Relaxed crystal structures

LuAuSi (F-43m), relaxed in r2SCAN:
{"group": "F-43m", "cell": {"a": 6.324}, "sites": [["Lu", "4a", 0, 0, 0], ["Si", "4b", 0.5, 0.5, 0.5], ["Au", "4c", 0.25, 0.25, 0.25]]}

LuAuBe4 (F-43m), relaxed in r2SCAN:
{"group": "F-43m", "cell": {"a": 6.698}, "sites": [["Lu", "4a", 0, 0, 0], ["Au", "4c", 0.25, 0.25, 0.25], ["Be", "16e", 0.6279, 0.6279, 0.6279]]}
